Relaxed structures: amorphous Ge23Si6Se71

A learned potential made each cell by melting and quenching, and DFT then relaxed it at 0 K.

A cell of the glass, with its volume free (23 Ge, 71 Se and 6 Si atoms), relaxed in r2SCAN+rVV10:
100
Lattice="14.6319 0 0 0 14.6319 0 0 0 14.6319" pbc="T T T"
Se 5.756 3.691 0.006
Se 0.468 8.584 0.216
Se 12.245 10.395 0.381
Ge 9.825 3.022 0.645
Se 13.685 4.785 0.757
Se 8.781 5.106 1.057
Ge 2.384 9.563 1.197
Se 2.34 11.908 1.541
Se 7.223 0.427 1.673
Se 9.448 12.511 1.651
Ge 8.113 10.528 1.826
Se 6.492 7.194 1.88
Ge 5.787 2.345 1.956
Se 5.802 10.992 2.16
Se 3.427 2.169 2.36
Se 10.561 2.657 2.908
Ge 5.214 8.844 3.074
Ge 8.766 4.203 3.236
Se 2.898 8.338 3.156
Se 9.404 9.316 3.397
Se 12.654 11.486 3.582
Ge 7.843 7.58 3.812
Se 6.65 3.405 3.909
Ge 1.849 11.972 3.878
Se 0.599 4.387 4.228
Se 5.211 14.223 4.171
Ge 3.245 0.859 4.328
Se 14.589 10.537 4.421
Se 1.223 14.197 4.361
Se 9.186 5.903 4.838
Se 3.984 5.569 4.896
Se 6.122 8.453 5.219
Se 10.411 14.137 5.171
Se 3.462 10.97 5.346
Se 13.449 5.393 5.386
Se 13.437 1.684 5.654
Se 12.144 12.69 5.659
Ge 2.344 4.182 5.874
Se 7.126 11.627 5.904
Ge 5.009 12.693 5.96
Se 3.108 2 6.404
Se 5.53 5.192 6.61
Ge 8.631 13.371 6.608
Si 12.765 3.61 6.66
Se 10.489 3.747 6.932
Se 7.355 0.64 7.33
Se 10.95 8.399 7.408
Se 13.667 0.217 7.54
Se 3.679 8.435 7.97
Se 4.217 13.682 8.012
Se 1.981 4.95 8.106
Se 14.616 9.059 8.088
Ge 4.066 6.097 8.219
Se 7.537 7.648 8.48
Se 12.914 7.566 8.536
Se 10.308 2.031 8.596
Se 13.664 3.755 8.741
Se 9.504 12.606 8.698
Ge 12.596 1.671 9.106
Si 9.684 7.803 9.197
Ge 7.607 13.95 9.298
Se 13.469 12.443 9.503
Se 5.591 12.634 9.545
Ge 0.071 10.472 10.026
Se 10.386 5.795 10.076
Se 5.133 5.527 10.265
Ge 3.344 8.951 10.268
Se 2.349 11.1 10.389
Si 6.519 7.304 10.529
Se 1.665 0.195 10.566
Se 9.792 9.215 10.985
Se 7.148 2.41 11.145
Se 1.909 7.291 11.198
Ge 14.242 13.884 11.213
Se 8.387 0.442 11.257
Se 12.51 0.867 11.311
Se 5.487 9.214 11.269
Se 3.515 3.08 11.602
Se 0.271 4.07 11.696
Se 13.443 9.502 11.775
Se 13.46 5.903 11.894
Ge 9.769 7.064 11.989
Se 7.51 6.511 12.457
Se 10.805 12.392 12.549
Ge 2.539 1.17 12.556
Ge 5.401 2.2 12.8
Si 12.804 11.316 13.012
Se 11.021 3.276 13.22
Se 14.485 12.838 13.318
Se 4.52 0.073 13.375
Ge 2.191 7.521 13.563
Si 12.25 5.153 13.657
Ge 0.868 4.054 13.983
Se 11.069 7.086 13.98
Se 3.978 8.993 14.159
Se 8.504 9.827 14.207
Se 1.028 1.686 14.336
Se 8.498 1.166 14.505
Se 2.747 5.414 14.546
Si 10.21 11.323 14.48

A cell of the glass, with its volume free (23 Ge, 71 Se and 6 Si atoms), relaxed in r2SCAN+rVV10:
100
Lattice="14.4332 0 0 0 14.4332 0 0 0 14.4332" pbc="T T T"
Se 8.905 0.508 0.184
Se 12.042 3.009 0.323
Se 5.116 5.462 0.284
Se 7.9 8.106 0.334
Se 12.933 11.378 0.266
Ge 13.258 5.045 0.408
Si 2.177 13.677 0.693
Se 8.91 4.62 0.765
Se 0.167 0.369 0.865
Se 4.17 0.305 1.161
Se 8.517 11.358 1.302
Ge 9.216 13.499 2.045
Se 2.118 12.128 2.383
Ge 12.121 11.223 2.521
Se 12.651 5.637 2.637
Se 14.314 7.298 2.806
Se 2.983 4.207 2.867
Se 10.916 9.205 2.927
Ge 8.283 4.324 3.005
Ge 4.103 13.259 3.031
Se 6.244 3.127 3.191
Se 11.281 13.345 3.198
Se 5.959 6.914 3.46
Se 5.518 11.415 3.506
Se 7.759 0.03 3.663
Se 10.105 2.969 3.686
Ge 4.902 4.846 4.112
Ge 12.937 8.743 4.114
Se 13.862 10.909 4.148
Se 8.077 6.316 4.291
Se 1.291 4.564 4.42
Se 1.614 0.386 4.703
Ge 7.154 12.501 4.84
Se 2.542 7.805 4.955
Se 3.933 0.095 5.059
Se 13.169 2.096 5.308
Se 8.815 10.894 5.333
Ge 1.066 2.466 5.62
Ge 9.576 2.627 5.992
Se 7.259 2.46 6.302
Se 13.03 7.725 6.277
Se 6.226 8.5 6.341
Se 4.577 4.728 6.464
Ge 3.931 8.985 6.495
Ge 2.601 6.068 6.6
Se 10.224 0.486 6.762
Se 3.261 11.204 6.905
Se 9.407 7.696 7.074
Se 6.554 13.131 7.065
Ge 12.492 0.886 7.24
Se 10.879 4.23 7.196
Se 1.074 10.486 7.44
Se 12.522 9.649 7.516
Ge 7.925 11.239 7.524
Se 13.444 13.191 7.611
Se 1.777 2.903 7.839
Se 0.78 5.007 7.802
Si 9.551 5.735 8.28
Se 3.445 7.636 8.477
Se 6.591 9.496 8.453
Ge 7.248 2.84 8.641
Ge 10.454 9.148 8.642
Se 7.397 5.242 8.732
Se 9.776 11.433 8.995
Se 5.013 2.282 9.132
Se 13.073 1.906 9.305
Ge 1.619 9.105 9.309
Se 2.142 13.872 9.355
Ge 14.231 14.238 9.598
Se 11.026 5.993 10.009
Se 14.255 7.903 10.11
Se 8.327 1.458 10.251
Se 10.21 8.082 10.751
Se 2.795 10.521 10.79
Ge 6.057 1.321 11.045
Se 1.678 6.382 11.069
Se 3.681 4.609 11.273
Se 5.227 13.567 11.455
Se 13.497 13.326 11.65
Ge 2.896 14.092 11.613
Se 5.379 7.92 11.798
Se 7.946 10.552 11.977
Se 7.51 5.397 12.112
Se 1.979 1.754 12.263
Se 12.522 2.319 12.593
Si 5.407 4.504 12.643
Ge 3.56 9.198 12.645
Ge 14.324 0.768 12.962
Se 10.244 13.724 13.123
Se 5.761 2.293 13.171
Si 0.875 6.636 13.191
Se 2.149 12.453 13.206
Se 13.008 6.819 13.277
Si 6.555 9.232 13.263
Se 11.43 10.074 13.48
Ge 9.493 11.482 13.557
Se 1.934 8.398 14.204
Se 4.887 10.495 14.17
Si 7.295 5.96 14.298
Se 1.132 4.706 14.417

A cell of the glass, with its volume free (23 Ge, 71 Se and 6 Si atoms), relaxed in r2SCAN+rVV10:
100
Lattice="14.609 0 0 0 14.609 0 0 0 14.609" pbc="T T T"
Se 0.386 10.89 0.43
Se 9.869 3.924 0.788
Se 13.056 6.145 0.882
Ge 12.665 10.335 0.922
Si 5.618 1.122 1.13
Se 4.41 4.934 1.11
Se 6.425 13.651 1.322
Se 11.41 12.273 1.409
Se 9.238 7.455 1.464
Se 1.928 7.639 1.519
Se 3.426 1.217 1.606
Ge 13.186 13.858 1.649
Se 12.014 1.306 1.794
Ge 10.907 5.816 1.835
Si 0.683 9.465 2.171
Se 9.93 9.427 2.436
Si 3.574 3.304 2.509
Se 5.234 9.063 2.663
Se 6.84 2.583 2.783
Se 13.154 9.06 2.837
Se 1.493 4.026 3.041
Si 3.145 8.332 3.306
Se 0.12 13.147 3.337
Ge 6.963 13.708 3.654
Se 7.781 11.455 3.803
Se 8.312 1.114 3.888
Se 13.699 5.628 4.028
Se 7.036 6.841 4.018
Se 1.879 10.086 4.044
Se 11.377 5.155 4.118
Se 5.07 3.25 4.269
Ge 5.634 10.587 4.474
Se 3.968 12.334 4.497
Se 3.246 6.661 4.817
Se 13.52 2.035 5.027
Se 8.211 5.001 4.998
Ge 0.25 0.087 5.142
Si 0.994 2.98 5.051
Se 2.363 1.181 5.329
Se 5.38 14.021 5.351
Se 10.16 8.003 5.584
Se 12.45 10.878 5.596
Ge 5.375 7.196 5.696
Se 11.279 14.289 6.227
Ge 14.142 5.862 6.357
Se 5.589 9.413 6.552
Se 0.126 8.076 6.815
Se 9.815 2.67 6.937
Se 1.272 4.31 6.886
Ge 10.724 9.891 6.878
Ge 12.729 12.65 7.093
Se 0.36 13.383 7.113
Ge 7.61 4.985 7.313
Se 8.92 11.385 7.305
Se 5.375 5.693 7.523
Se 12.264 5.103 7.582
Ge 10.732 6.957 7.639
Se 7.601 2.643 7.746
Ge 10.874 0.934 8.198
Se 8.914 6.12 8.925
Se 11.528 8.827 8.868
Ge 0.536 7.754 9.136
Ge 9.885 12.287 9.255
Se 12.577 2.138 9.414
Se 12.254 12.21 9.373
Se 2.707 6.839 9.483
Se 2.669 10.539 9.459
Se 9.141 14.537 9.492
Se 1.434 0.861 9.633
Se 0.508 9.91 10.148
Se 5.76 12.1 10.091
Se 4.956 1.474 10.211
Se 13.653 6.227 10.217
Se 5.881 8.587 10.191
Si 3.601 8.697 10.457
Se 13.886 0.626 10.626
Se 9.462 10.945 11.17
Ge 2.905 1.324 11.43
Ge 5.372 14.059 11.384
Ge 7.37 11.759 11.817
Se 9.705 2.395 12.031
Se 5.521 5.231 12
Se 10.689 6.122 12.27
Se 14.552 6.698 12.376
Se 10.922 0.43 12.564
Ge 5.728 8.624 12.569
Se 7.402 13.993 12.618
Se 3.366 8.724 12.736
Se 3.403 13.978 12.709
Se 2.384 3.227 12.762
Se 13.236 3.366 13.281
Ge 10.957 4.004 13.273
Se 6.799 6.647 13.371
Ge 12.477 7.182 13.458
Ge 4.526 3.81 13.627
Se 11.681 9.415 13.564
Se 6.814 10.404 13.687
Se 6.244 2.141 13.822
Ge 12.576 1.26 14.073
Se 14.266 14.221 14.131

A cell of the glass, with its volume free (23 Ge, 71 Se and 6 Si atoms), relaxed in r2SCAN+rVV10:
100
Lattice="14.6322 0 0 0 14.6322 0 0 0 14.6322" pbc="T T T"
Se 12.467 10.192 0.041
Se 1.403 4.424 0.104
Ge 5.363 12.728 0.275
Se 7.156 7.62 0.533
Ge 10.668 11.667 0.493
Se 8.692 10.429 0.964
Se 6.164 1.453 1.095
Se 3.83 1.37 1.19
Ge 11.973 0.461 1.334
Se 5.002 10.548 1.284
Se 14.351 0.433 1.379
Ge 3.355 4.91 1.418
Se 1.283 10.31 1.489
Se 3.697 7.285 1.585
Se 6.784 13.923 1.783
Ge 12.037 4.058 2.246
Ge 12.922 9.722 2.334
Se 10.932 13.184 2.305
Se 10.874 2.048 2.703
Se 10.314 5.636 2.738
Se 13.808 7.54 2.701
Ge 3.195 10.936 2.726
Se 2.912 13.266 2.887
Se 14.432 11.42 2.973
Se 3.353 3.498 3.183
Se 14.191 4.233 3.28
Se 10.918 9.523 3.598
Ge 11.695 7.279 3.764
Se 3.785 9.821 4.784
Se 7.624 1.568 4.958
Si 3.512 13.417 5.048
Se 3.932 1.022 5.274
Se 5.589 12.514 5.537
Ge 13.761 3.684 5.555
Se 7.873 5.377 5.675
Ge 5.999 0.181 5.944
Se 0.234 1.615 5.925
Se 8.481 9.296 5.948
Se 11.437 3.48 6.073
Se 11.655 6.696 6.107
Se 0.429 9.011 6.124
Se 11.532 1.069 6.176
Se 1.774 12.867 6.415
Se 5.882 6.311 6.482
Ge 9.298 7.112 6.491
Ge 2.23 10.536 6.452
Ge 9.251 0.963 6.605
Se 9.012 13.2 6.552
Se 11.758 10.576 6.929
Se 0.16 5.246 7.028
Se 3.63 3.331 7.539
Ge 13.682 9.609 7.948
Ge 0.504 1.856 8.284
Ge 8.781 9.574 8.284
Se 8.865 2.601 8.357
Se 3.397 10.103 8.48
Ge 7.879 12.906 8.592
Se 6.038 14.567 8.55
Se 2.804 1.544 8.816
Se 5.972 6.032 8.827
Se 14.228 3.964 8.911
Se 9.123 7.306 8.868
Se 14.4 11.636 8.899
Se 6.88 10.83 9.028
Se 10.643 10.893 8.969
Ge 3.846 4.977 9.249
Se 13.836 0.268 9.467
Se 2.271 6.735 9.607
Se 13.331 7.915 9.592
Ge 7.797 1.164 9.827
Ge 1.796 11.078 9.954
Se 9.116 13.896 10.327
Se 2.747 13.205 10.538
Ge 0.727 14.269 11.217
Se 3.817 4.075 11.435
Se 10.563 3.761 11.507
Se 13.656 9.271 11.471
Se 6.91 2.118 11.774
Se 7.301 5.688 11.815
Se 1.335 9.516 11.763
Ge 2.88 6.223 11.851
Se 8.562 9.278 11.888
Si 8.427 3.774 12.321
Se 4.53 7.846 12.519
Se 0.92 1.534 12.643
Se 14.214 12.857 12.723
Se 6.233 11.835 12.843
Se 9.946 12.529 13.063
Ge 8.425 7.294 13.188
Se 1.044 6.291 13.383
Si 8.263 10.99 13.413
Se 11.748 0.743 13.636
Si 10.734 4.612 13.663
Se 10.703 6.887 13.675
Si 14 0.261 13.765
Se 3.651 14.14 14.128
Se 5.124 4.56 14.482
Si 5.119 6.831 14.491
Se 8.872 3.626 14.561
Se 12.753 4.19 14.608

A cell of the glass, with its volume free (23 Ge, 71 Se and 6 Si atoms), relaxed in r2SCAN+rVV10:
100
Lattice="14.5884 0 0 0 14.5884 0 0 0 14.5884" pbc="T T T"
Se 5.936 11.67 0.033
Se 13.17 7.317 0.186
Se 4.078 10.32 0.48
Se 10.399 3.909 0.642
Se 9.94 11.901 0.644
Ge 14.424 1.215 0.712
Si 0.779 6.886 0.657
Ge 13.775 9.369 1.17
Se 2.601 12.014 1.173
Si 11.032 13.83 1.211
Se 4.881 6.345 1.296
Se 9.949 7.828 1.408
Se 6.877 2.621 1.457
Ge 4.866 3.981 1.615
Se 1.411 8.797 1.747
Se 2.165 1.04 1.777
Se 1.133 5.04 1.938
Ge 10.109 5.602 2.272
Se 13.22 2.712 2.439
Se 12.953 13.535 2.417
Se 9.925 0.656 2.589
Se 7.109 8.836 2.732
Se 12.68 9.942 3.214
Si 12.124 0.951 3.258
Se 3.706 6.93 3.253
Ge 11.255 8.09 3.396
Se 12.084 5.851 3.566
Se 5.504 12.184 3.646
Se 1.601 14.235 3.643
Se 8.228 5.287 3.694
Se 4.265 3.817 3.916
Ge 5.278 8.536 4.172
Se 5.109 1.631 4.257
Si 8.028 7.483 4.354
Se 4.09 10.575 4.614
Se 10.386 12.078 4.7
Ge 3.195 0.541 5.182
Se 9.841 8.511 5.255
Se 12.189 1.078 5.523
Se 1.438 9.179 5.545
Se 14.393 7.474 5.554
Se 7.801 0.077 5.817
Ge 6.096 13.013 5.808
Se 14.18 12.533 5.858
Ge 11.948 13.356 5.948
Se 6.441 7.465 5.99
Se 1.724 1.96 6.39
Si 9.04 12.814 6.393
Se 13.78 4.102 6.882
Se 7.382 11.329 6.93
Se 4.058 13.627 6.857
Se 2.861 5.649 6.966
Se 10.08 3.613 7.155
Ge 0.54 6.02 7.264
Se 12.439 9.889 7.594
Se 1.64 10.138 7.698
Si 14.231 11.248 7.729
Se 5.36 2.971 7.816
Ge 3.006 3.405 7.758
Se 10.678 13.211 7.968
Ge 11.948 4.546 8.347
Se 11.142 6.758 8.257
Se 9.387 2.142 8.851
Ge 12.834 8.142 9.172
Se 1.406 13.781 9.232
Se 0.269 6.956 9.448
Se 11.492 1.368 9.51
Se 9.045 9.087 9.451
Se 14.029 12.508 9.63
Se 7.294 5.737 9.73
Ge 5.706 3.965 9.948
Se 2.247 3.201 10.013
Se 12.227 3.418 10.442
Se 6.255 11.614 10.538
Se 3.679 4.892 10.775
Ge 8.368 10.724 11.041
Se 10.121 12.333 11.126
Se 6.568 2.18 11.353
Ge 10.214 8.409 11.437
Se 12.502 9.039 11.369
Ge 2.255 13.259 11.396
Ge 8.344 5.394 11.786
Se 10.559 6.132 11.932
Se 4.264 14.471 11.862
Se 2.379 10.966 12.011
Se 8.63 2.967 12.211
Ge 5.86 12.833 12.534
Se 8.685 9.388 12.994
Se 0.628 14.032 12.954
Ge 9.655 13.205 13.25
Se 1.9 6.412 13.321
Se 0.114 2.922 13.434
Se 7.562 14.332 13.35
Se 11.347 0.208 13.717
Se 7.136 5.92 13.777
Ge 1.155 11.906 13.862
Se 13.518 11.187 14.266
Se 3.739 2.985 14.381
Ge 1.739 4.254 14.358
Ge 8.127 3.888 14.551

A cell of the glass, with its volume free (23 Ge, 71 Se and 6 Si atoms), relaxed in r2SCAN+rVV10:
100
Lattice="14.6276 0 0 0 14.6276 0 0 0 14.6276" pbc="T T T"
Se 1.477 10.662 0.039
Si 6.607 3.378 0.057
Se 6.579 5.659 0.183
Se 4.336 3.129 0.487
Ge 9.423 0.817 0.811
Se 14.459 7.326 0.846
Se 10.298 6.582 0.858
Se 6.949 11.387 1.142
Ge 9.157 8.618 1.159
Ge 9.273 11.985 1.262
Se 4.543 8.789 1.379
Se 12.466 4.539 1.633
Ge 12.871 2.203 1.712
Se 7.989 2.53 1.711
Se 0.605 1.786 1.86
Se 10.746 10.247 1.861
Ge 2.789 10.262 1.973
Se 3.585 12.43 2.523
Se 14.457 12.967 2.506
Se 9.477 13.892 2.634
Ge 6.231 9.742 2.745
Se 7.838 8.07 3.071
Ge 14.441 0.418 3.656
Se 1.297 5.384 3.674
Se 1.755 9.017 3.718
Se 12.213 1.299 3.818
Se 3.631 2.044 3.842
Se 12.725 7.405 3.968
Se 5.043 5.666 4.145
Se 13.491 11.591 4.137
Ge 3.162 4.278 4.627
Se 14.362 3.93 4.68
Se 10.736 4.005 4.798
Ge 4.07 11.976 4.789
Se 5.674 10.234 4.982
Si 0.687 10.538 5.028
Ge 12.605 5.413 5.268
Se 8.962 5.315 5.603
Se 5.352 13.845 5.583
Se 0.576 0.461 5.895
Ge 2.71 1.539 5.947
Se 10.525 9.311 5.896
Si 12.574 8.3 6.063
Se 2.155 11.839 6.186
Ge 5.409 5.952 6.48
Se 8.705 1.481 6.589
Se 11.303 13.069 6.671
Se 14.394 9.461 6.836
Se 2.557 3.745 6.879
Ge 8.188 3.727 7.227
Se 7.027 7.54 7.236
Se 4.102 0.142 7.306
Se 3.461 7.063 7.289
Se 5.829 3.811 7.438
Se 12.495 6.444 7.406
Ge 10.382 11.029 7.489
Se 12.399 1.929 7.634
Se 8.035 11.309 7.837
Ge 10.167 1.694 8.446
Ge 5.116 8.211 8.518
Se 4.462 10.488 8.502
Ge 11.738 13.187 8.997
Se 9.352 3.733 9.324
Si 13.451 1.35 9.581
Se 11.503 10.895 9.58
Se 13.946 13.757 9.589
Se 0.786 2.478 9.863
Se 7.961 10.156 9.926
Se 10.044 14.524 10.013
Ge 5.844 11.131 10.34
Se 2.636 5.206 10.397
Se 5.863 13.499 10.408
Se 1.924 9.011 10.469
Se 13.474 5.491 10.742
Se 5.386 7.585 10.819
Se 4.138 2.01 11.286
Se 4.689 4.267 11.297
Si 3.155 7.237 11.268
Se 12.345 1.999 11.471
Si 14.109 3.445 11.482
Se 14.618 8.713 11.792
Se 2.349 13.76 11.751
Se 8.787 7.642 12.278
Ge 4.56 13.028 12.362
Se 4.901 10.678 12.463
Se 7.313 2.803 12.579
Se 12.116 5.941 12.619
Se 9.467 3.807 12.933
Se 8.615 14.425 13.441
Se 0.547 3.732 13.509
Se 3.046 7.102 13.54
Ge 3.74 1.395 13.602
Se 1.613 0.257 13.693
Se 9.951 12.507 13.687
Ge 8.721 5.875 13.828
Ge 1.123 8.449 13.85
Se 7.828 9.179 13.856
Se 5.19 14.256 14.257
Ge 13.665 5.356 14.369
Se 11.653 1.175 14.619
